Relaxed surfaces of Cu5Na4O6LiF2 (P21/m)

Miller indices refer to the conventional cell with roughly a = 6.1 Å, b = 2.9 Å, c = 23.2 Å, beta = 88.8°. A slab's termination, or an adsorbate's site, needn't be the most stable one. Unless it was free, the lattice is the bulk crystal's, which may come from another functional.

A (001) slab with O added as an adsorbate (40 Cu, 16 F, 8 Li, 32 Na and 49 O atoms, net moment 0.1 μB), relaxed in r2SCAN with the first 112 atoms held:
145
Lattice="5.7405 0 0 0 12.0088 0 0 0 37.3676" pbc="T T F"
Na 0.718 1.354 6.333
Na 3.588 1.354 6.333
Na 0.718 7.359 6.333
Na 3.588 7.359 6.333
Cu 0.718 4.357 6.74
Cu 3.588 4.357 6.74
Cu 0.718 10.361 6.74
Cu 3.588 10.361 6.74
O 2.153 3.036 6.755
O 5.023 3.036 6.755
O 2.153 5.678 6.754
O 5.023 5.678 6.754
O 2.153 9.041 6.755
O 5.023 9.041 6.755
O 2.153 11.682 6.754
O 5.023 11.682 6.754
Cu 2.153 2.885 8.598
Cu 5.023 2.885 8.598
Cu 2.153 5.817 8.598
Cu 5.023 5.817 8.598
Cu 2.153 8.89 8.598
Cu 5.023 8.89 8.598
Cu 2.153 11.822 8.598
Cu 5.023 11.822 8.598
Cu 0.718 1.334 10.397
Cu 3.588 1.334 10.397
O 2.153 2.69 10.424
O 5.023 2.69 10.424
O 2.153 5.979 10.437
O 5.023 5.979 10.437
Cu 0.718 7.339 10.397
Cu 3.588 7.339 10.397
O 2.153 8.695 10.424
O 5.023 8.695 10.424
O 2.153 11.984 10.437
O 5.023 11.984 10.437
Li 0.718 4.479 10.798
Li 3.588 4.479 10.798
Li 0.718 10.484 10.798
Li 3.588 10.484 10.798
F 0.718 4.353 12.628
F 3.588 4.353 12.628
F 0.718 10.357 12.628
F 3.588 10.357 12.628
Na 2.153 2.761 12.806
Na 5.023 2.761 12.806
Na 2.153 8.766 12.806
Na 5.023 8.766 12.806
Na 2.153 5.789 13.366
Na 5.023 5.789 13.366
Na 2.153 11.794 13.366
Na 5.023 11.794 13.366
F 0.718 1.402 13.644
F 3.588 1.402 13.644
F 0.718 7.407 13.644
F 3.588 7.407 13.644
F 2.153 5.46 15.594
F 5.023 5.46 15.594
F 2.153 11.464 15.594
F 5.023 11.464 15.594
Na 0.718 1.073 15.873
Na 3.588 1.073 15.873
Na 0.718 7.077 15.873
Na 3.588 7.077 15.873
Na 0.718 4.101 16.433
Na 3.588 4.101 16.433
Na 0.718 10.105 16.433
Na 3.588 10.105 16.433
F 2.153 2.509 16.611
F 5.023 2.509 16.611
F 2.153 8.514 16.611
F 5.023 8.514 16.611
Li 2.153 2.382 18.441
Li 5.023 2.382 18.441
Li 2.153 8.387 18.441
Li 5.023 8.387 18.441
O 0.718 0.883 18.802
O 3.588 0.883 18.802
O 0.718 4.171 18.814
O 3.588 4.171 18.814
Cu 2.153 5.528 18.841
Cu 5.023 5.528 18.841
O 0.718 6.887 18.802
O 3.588 6.887 18.802
O 0.718 10.176 18.814
O 3.588 10.176 18.814
Cu 2.153 11.532 18.841
Cu 5.023 11.532 18.841
Cu 0.718 1.045 20.634
Cu 3.588 1.045 20.634
Cu 0.718 3.999 20.649
Cu 3.588 3.999 20.649
Cu 0.718 7.05 20.634
Cu 3.588 7.05 20.634
Cu 0.718 10.004 20.649
Cu 3.588 10.004 20.649
O 0.718 1.225 22.454
O 3.588 1.225 22.454
Cu 2.153 2.523 22.518
Cu 5.023 2.523 22.518
O 0.718 3.826 22.487
O 3.588 3.826 22.487
O 0.718 7.23 22.454
O 3.588 7.23 22.454
Cu 2.153 8.527 22.518
Cu 5.023 8.527 22.518
O 0.718 9.831 22.487
O 3.588 9.831 22.487
Na 2.153 5.541 23.078
Na 5.023 5.541 23.078
Na 2.153 11.545 23.078
Na 5.023 11.545 23.078
O 2.134 5.647 25.356
O 5.045 5.646 25.359
O 2.168 11.659 25.364
O 5.005 11.654 25.37
Cu 0.714 0.833 25.64
Cu 0.72 6.832 25.616
Cu 3.592 6.834 25.63
Cu 3.585 0.825 25.653
Na 3.592 9.825 25.748
Na 0.715 3.83 25.794
Na 3.578 3.855 25.76
O 2.131 8.014 25.849
O 2.17 2.004 25.928
O 4.996 2.011 25.906
O 5.055 8.013 25.863
Na 0.735 9.878 25.916
O 3.537 4.033 28.139
O 3.676 9.877 28.096
O 0.684 4.013 28.161
Na 2.158 8.128 28.241
Na 2.118 2.155 28.3
Na 4.871 2.292 28.268
Na 5.064 8.128 28.302
O 0.795 10.011 28.29
Cu 2.117 5.198 28.362
Cu 4.991 5.198 28.359
Cu 5.029 11.122 28.395
O 0.693 6.356 28.539
O 3.56 6.363 28.524
O 3.662 0.277 28.607
O 0.372 0.55 28.57
Cu 2.348 11.044 28.647
O 1.353 0.262 29.498

A (001) slab (40 Cu, 16 F, 8 Li, 32 Na and 48 O atoms), relaxed in r2SCAN with the first 112 atoms held:
144
Lattice="5.7405 0 0 0 12.0088 0 0 0 37.3676" pbc="T T F"
Na 0.718 1.354 6.333
Na 3.588 1.354 6.333
Na 0.718 7.359 6.333
Na 3.588 7.359 6.333
Cu 0.718 4.357 6.74
Cu 3.588 4.357 6.74
Cu 0.718 10.361 6.74
Cu 3.588 10.361 6.74
O 2.153 3.036 6.755
O 5.023 3.036 6.755
O 2.153 5.678 6.754
O 5.023 5.678 6.754
O 2.153 9.041 6.755
O 5.023 9.041 6.755
O 2.153 11.682 6.754
O 5.023 11.682 6.754
Cu 2.153 2.885 8.598
Cu 5.023 2.885 8.598
Cu 2.153 5.817 8.598
Cu 5.023 5.817 8.598
Cu 2.153 8.89 8.598
Cu 5.023 8.89 8.598
Cu 2.153 11.822 8.598
Cu 5.023 11.822 8.598
Cu 0.718 1.334 10.397
Cu 3.588 1.334 10.397
O 2.153 2.69 10.424
O 5.023 2.69 10.424
O 2.153 5.979 10.437
O 5.023 5.979 10.437
Cu 0.718 7.339 10.397
Cu 3.588 7.339 10.397
O 2.153 8.695 10.424
O 5.023 8.695 10.424
O 2.153 11.984 10.437
O 5.023 11.984 10.437
Li 0.718 4.479 10.798
Li 3.588 4.479 10.798
Li 0.718 10.484 10.798
Li 3.588 10.484 10.798
F 0.718 4.353 12.628
F 3.588 4.353 12.628
F 0.718 10.357 12.628
F 3.588 10.357 12.628
Na 2.153 2.761 12.806
Na 5.023 2.761 12.806
Na 2.153 8.766 12.806
Na 5.023 8.766 12.806
Na 2.153 5.789 13.366
Na 5.023 5.789 13.366
Na 2.153 11.794 13.366
Na 5.023 11.794 13.366
F 0.718 1.402 13.644
F 3.588 1.402 13.644
F 0.718 7.407 13.644
F 3.588 7.407 13.644
F 2.153 5.46 15.594
F 5.023 5.46 15.594
F 2.153 11.464 15.594
F 5.023 11.464 15.594
Na 0.718 1.073 15.873
Na 3.588 1.073 15.873
Na 0.718 7.077 15.873
Na 3.588 7.077 15.873
Na 0.718 4.101 16.433
Na 3.588 4.101 16.433
Na 0.718 10.105 16.433
Na 3.588 10.105 16.433
F 2.153 2.509 16.611
F 5.023 2.509 16.611
F 2.153 8.514 16.611
F 5.023 8.514 16.611
Li 2.153 2.382 18.441
Li 5.023 2.382 18.441
Li 2.153 8.387 18.441
Li 5.023 8.387 18.441
O 0.718 0.883 18.802
O 3.588 0.883 18.802
O 0.718 4.171 18.814
O 3.588 4.171 18.814
Cu 2.153 5.528 18.841
Cu 5.023 5.528 18.841
O 0.718 6.887 18.802
O 3.588 6.887 18.802
O 0.718 10.176 18.814
O 3.588 10.176 18.814
Cu 2.153 11.532 18.841
Cu 5.023 11.532 18.841
Cu 0.718 1.045 20.634
Cu 3.588 1.045 20.634
Cu 0.718 3.999 20.649
Cu 3.588 3.999 20.649
Cu 0.718 7.05 20.634
Cu 3.588 7.05 20.634
Cu 0.718 10.004 20.649
Cu 3.588 10.004 20.649
O 0.718 1.225 22.454
O 3.588 1.225 22.454
Cu 2.153 2.523 22.518
Cu 5.023 2.523 22.518
O 0.718 3.826 22.487
O 3.588 3.826 22.487
O 0.718 7.23 22.454
O 3.588 7.23 22.454
Cu 2.153 8.527 22.518
Cu 5.023 8.527 22.518
O 0.718 9.831 22.487
O 3.588 9.831 22.487
Na 2.153 5.541 23.078
Na 5.023 5.541 23.078
Na 2.153 11.545 23.078
Na 5.023 11.545 23.078
O 2.121 5.654 25.368
O 5.014 5.655 25.367
O 2.145 11.658 25.368
O 4.99 11.658 25.37
Cu 0.697 0.832 25.648
Cu 3.567 0.832 25.645
Cu 0.697 6.836 25.652
Cu 3.567 6.835 25.655
Na 0.697 3.838 25.808
Na 3.568 3.851 25.808
Na 3.568 9.843 25.818
Na 0.697 9.859 25.826
O 2.145 2.012 25.89
O 4.99 2.012 25.894
O 2.121 8.017 25.898
O 5.014 8.016 25.902
O 0.695 3.993 28.18
O 3.564 3.995 28.178
O 0.693 10.002 28.194
O 3.563 10.001 28.189
Na 2.129 2.142 28.29
Na 4.996 2.143 28.303
Na 2.127 8.146 28.297
Na 5 8.147 28.312
Cu 2.129 5.177 28.374
Cu 5 5.177 28.374
Cu 2.128 11.183 28.391
Cu 4.998 11.183 28.388
O 0.693 0.345 28.533
O 3.563 0.343 28.548
O 0.694 6.35 28.524
O 3.565 6.35 28.516

A (001) slab with O2H added as an adsorbate (40 Cu, 16 F, 1 H, 8 Li, 32 Na and 50 O atoms, net moment 0.4 μB), relaxed in r2SCAN with the first 120 atoms held:
147
Lattice="5.7405 0 0 0 12.0088 0 0 0 37.3676" pbc="T T F"
O 0.718 0.346 6.354
O 3.588 0.346 6.354
O 0.718 6.351 6.354
O 3.588 6.351 6.354
Cu 2.153 5.178 6.499
Cu 5.023 5.178 6.499
Cu 2.153 11.183 6.499
Cu 5.023 11.183 6.499
Na 2.153 2.14 6.586
Na 5.023 2.14 6.586
Na 2.153 8.145 6.586
Na 5.023 8.145 6.586
O 0.718 3.995 6.694
O 3.588 3.995 6.694
O 0.718 10 6.694
O 3.588 10 6.694
O 2.153 2.013 8.994
O 5.023 2.013 8.994
O 2.153 8.018 8.994
O 5.023 8.018 8.994
Na 0.718 3.85 9.059
Na 3.588 3.85 9.059
Na 0.718 9.854 9.059
Na 3.588 9.854 9.059
Cu 0.718 0.832 9.234
Cu 3.588 0.832 9.234
Cu 0.718 6.836 9.234
Cu 3.588 6.836 9.234
O 2.153 5.652 9.503
O 5.023 5.652 9.503
O 2.153 11.657 9.503
O 5.023 11.657 9.503
Na 2.153 5.541 11.789
Na 5.023 5.541 11.789
Na 2.153 11.545 11.789
Na 5.023 11.545 11.789
Cu 2.153 2.523 12.349
Cu 5.023 2.523 12.349
Cu 2.153 8.527 12.349
Cu 5.023 8.527 12.349
O 0.718 1.225 12.413
O 3.588 1.225 12.413
O 0.718 3.826 12.381
O 3.588 3.826 12.381
O 0.718 7.23 12.413
O 3.588 7.23 12.413
O 0.718 9.831 12.381
O 3.588 9.831 12.381
Cu 0.718 1.045 14.234
Cu 3.588 1.045 14.234
Cu 0.718 3.999 14.218
Cu 3.588 3.999 14.218
Cu 0.718 7.05 14.234
Cu 3.588 7.05 14.234
Cu 0.718 10.004 14.218
Cu 3.588 10.004 14.218
Cu 2.153 5.528 16.027
Cu 5.023 5.528 16.027
Cu 2.153 11.532 16.027
Cu 5.023 11.532 16.027
O 0.718 0.883 16.066
O 3.588 0.883 16.066
O 0.718 4.171 16.053
O 3.588 4.171 16.053
O 0.718 6.887 16.066
O 3.588 6.887 16.066
O 0.718 10.176 16.053
O 3.588 10.176 16.053
Li 2.153 2.382 16.427
Li 5.023 2.382 16.427
Li 2.153 8.387 16.427
Li 5.023 8.387 16.427
F 2.153 2.509 18.257
F 5.023 2.509 18.257
F 2.153 8.514 18.257
F 5.023 8.514 18.257
Na 0.718 4.101 18.435
Na 3.588 4.101 18.435
Na 0.718 10.105 18.435
Na 3.588 10.105 18.435
Na 0.718 1.073 18.995
Na 3.588 1.073 18.995
Na 0.718 7.077 18.995
Na 3.588 7.077 18.995
F 2.153 5.46 19.273
F 5.023 5.46 19.273
F 2.153 11.464 19.273
F 5.023 11.464 19.273
F 0.718 1.402 21.224
F 3.588 1.402 21.224
F 0.718 7.407 21.224
F 3.588 7.407 21.224
Na 2.153 5.789 21.502
Na 5.023 5.789 21.502
Na 2.153 11.794 21.502
Na 5.023 11.794 21.502
Na 2.153 2.761 22.062
Na 5.023 2.761 22.062
Na 2.153 8.766 22.062
Na 5.023 8.766 22.062
F 0.718 4.353 22.24
F 3.588 4.353 22.24
F 0.718 10.357 22.24
F 3.588 10.357 22.24
Li 0.718 4.479 24.07
Li 3.588 4.479 24.07
Li 0.718 10.484 24.07
Li 3.588 10.484 24.07
O 2.153 2.69 24.444
O 5.023 2.69 24.444
O 2.153 5.979 24.431
O 5.023 5.979 24.431
O 2.153 8.695 24.444
O 5.023 8.695 24.444
O 2.153 11.984 24.431
O 5.023 11.984 24.431
Cu 0.718 1.334 24.47
Cu 3.588 1.334 24.47
Cu 0.718 7.339 24.47
Cu 3.588 7.339 24.47
Cu 2.153 2.827 26.287
Cu 5.024 2.852 26.266
Cu 2.153 5.81 26.269
Cu 5.023 5.814 26.268
Cu 2.154 8.893 26.271
Cu 5.022 8.888 26.27
Cu 2.152 11.871 26.281
Cu 5.023 11.85 26.264
O 2.153 3.013 28.118
O 5.025 3.039 28.077
Cu 0.72 4.327 28.126
Cu 3.588 4.326 28.128
O 2.154 5.648 28.108
O 5.024 5.654 28.106
O 2.153 9.063 28.11
O 5.022 9.057 28.107
Cu 0.718 10.381 28.125
Cu 3.587 10.384 28.135
O 2.15 11.692 28.109
O 5.024 11.671 28.074
Na 0.719 7.355 28.566
Na 3.587 7.355 28.567
Na 0.669 1.34 28.943
Na 3.635 1.346 28.951
O 5.057 1.46 30.807
O 4.177 0.367 31.075
H 3.903 0.549 31.982

A (001) slab (40 Cu, 16 F, 8 Li, 32 Na and 48 O atoms), relaxed in r2SCAN with the first 120 atoms held:
144
Lattice="5.7405 0 0 0 12.0088 0 0 0 37.3676" pbc="T T F"
O 0.718 0.346 6.354
O 3.588 0.346 6.354
O 0.718 6.351 6.354
O 3.588 6.351 6.354
Cu 2.153 5.178 6.499
Cu 5.023 5.178 6.499
Cu 2.153 11.183 6.499
Cu 5.023 11.183 6.499
Na 2.153 2.14 6.586
Na 5.023 2.14 6.586
Na 2.153 8.145 6.586
Na 5.023 8.145 6.586
O 0.718 3.995 6.694
O 3.588 3.995 6.694
O 0.718 10 6.694
O 3.588 10 6.694
O 2.153 2.013 8.994
O 5.023 2.013 8.994
O 2.153 8.018 8.994
O 5.023 8.018 8.994
Na 0.718 3.85 9.059
Na 3.588 3.85 9.059
Na 0.718 9.854 9.059
Na 3.588 9.854 9.059
Cu 0.718 0.832 9.234
Cu 3.588 0.832 9.234
Cu 0.718 6.836 9.234
Cu 3.588 6.836 9.234
O 2.153 5.652 9.503
O 5.023 5.652 9.503
O 2.153 11.657 9.503
O 5.023 11.657 9.503
Na 2.153 5.541 11.789
Na 5.023 5.541 11.789
Na 2.153 11.545 11.789
Na 5.023 11.545 11.789
Cu 2.153 2.523 12.349
Cu 5.023 2.523 12.349
Cu 2.153 8.527 12.349
Cu 5.023 8.527 12.349
O 0.718 1.225 12.413
O 3.588 1.225 12.413
O 0.718 3.826 12.381
O 3.588 3.826 12.381
O 0.718 7.23 12.413
O 3.588 7.23 12.413
O 0.718 9.831 12.381
O 3.588 9.831 12.381
Cu 0.718 1.045 14.234
Cu 3.588 1.045 14.234
Cu 0.718 3.999 14.218
Cu 3.588 3.999 14.218
Cu 0.718 7.05 14.234
Cu 3.588 7.05 14.234
Cu 0.718 10.004 14.218
Cu 3.588 10.004 14.218
Cu 2.153 5.528 16.027
Cu 5.023 5.528 16.027
Cu 2.153 11.532 16.027
Cu 5.023 11.532 16.027
O 0.718 0.883 16.066
O 3.588 0.883 16.066
O 0.718 4.171 16.053
O 3.588 4.171 16.053
O 0.718 6.887 16.066
O 3.588 6.887 16.066
O 0.718 10.176 16.053
O 3.588 10.176 16.053
Li 2.153 2.382 16.427
Li 5.023 2.382 16.427
Li 2.153 8.387 16.427
Li 5.023 8.387 16.427
F 2.153 2.509 18.257
F 5.023 2.509 18.257
F 2.153 8.514 18.257
F 5.023 8.514 18.257
Na 0.718 4.101 18.435
Na 3.588 4.101 18.435
Na 0.718 10.105 18.435
Na 3.588 10.105 18.435
Na 0.718 1.073 18.995
Na 3.588 1.073 18.995
Na 0.718 7.077 18.995
Na 3.588 7.077 18.995
F 2.153 5.46 19.273
F 5.023 5.46 19.273
F 2.153 11.464 19.273
F 5.023 11.464 19.273
F 0.718 1.402 21.224
F 3.588 1.402 21.224
F 0.718 7.407 21.224
F 3.588 7.407 21.224
Na 2.153 5.789 21.502
Na 5.023 5.789 21.502
Na 2.153 11.794 21.502
Na 5.023 11.794 21.502
Na 2.153 2.761 22.062
Na 5.023 2.761 22.062
Na 2.153 8.766 22.062
Na 5.023 8.766 22.062
F 0.718 4.353 22.24
F 3.588 4.353 22.24
F 0.718 10.357 22.24
F 3.588 10.357 22.24
Li 0.718 4.479 24.07
Li 3.588 4.479 24.07
Li 0.718 10.484 24.07
Li 3.588 10.484 24.07
O 2.153 2.69 24.444
O 5.023 2.69 24.444
O 2.153 5.979 24.431
O 5.023 5.979 24.431
O 2.153 8.695 24.444
O 5.023 8.695 24.444
O 2.153 11.984 24.431
O 5.023 11.984 24.431
Cu 0.718 1.334 24.47
Cu 3.588 1.334 24.47
Cu 0.718 7.339 24.47
Cu 3.588 7.339 24.47
Cu 2.153 2.89 26.269
Cu 5.023 2.889 26.269
Cu 2.153 5.818 26.27
Cu 5.024 5.818 26.27
Cu 2.154 8.888 26.27
Cu 5.024 8.885 26.27
Cu 2.154 11.816 26.269
Cu 5.024 11.812 26.268
O 2.154 3.034 28.113
O 5.024 3.034 28.113
Cu 0.719 4.354 28.129
Cu 3.589 4.355 28.129
O 2.154 5.675 28.115
O 5.024 5.675 28.115
O 2.154 9.035 28.114
O 5.025 9.035 28.115
Cu 0.719 10.356 28.129
Cu 3.59 10.355 28.129
O 2.155 11.676 28.115
O 5.025 11.676 28.114
Na 0.719 1.35 28.53
Na 3.59 1.351 28.532
Na 0.719 7.355 28.538
Na 3.589 7.355 28.538
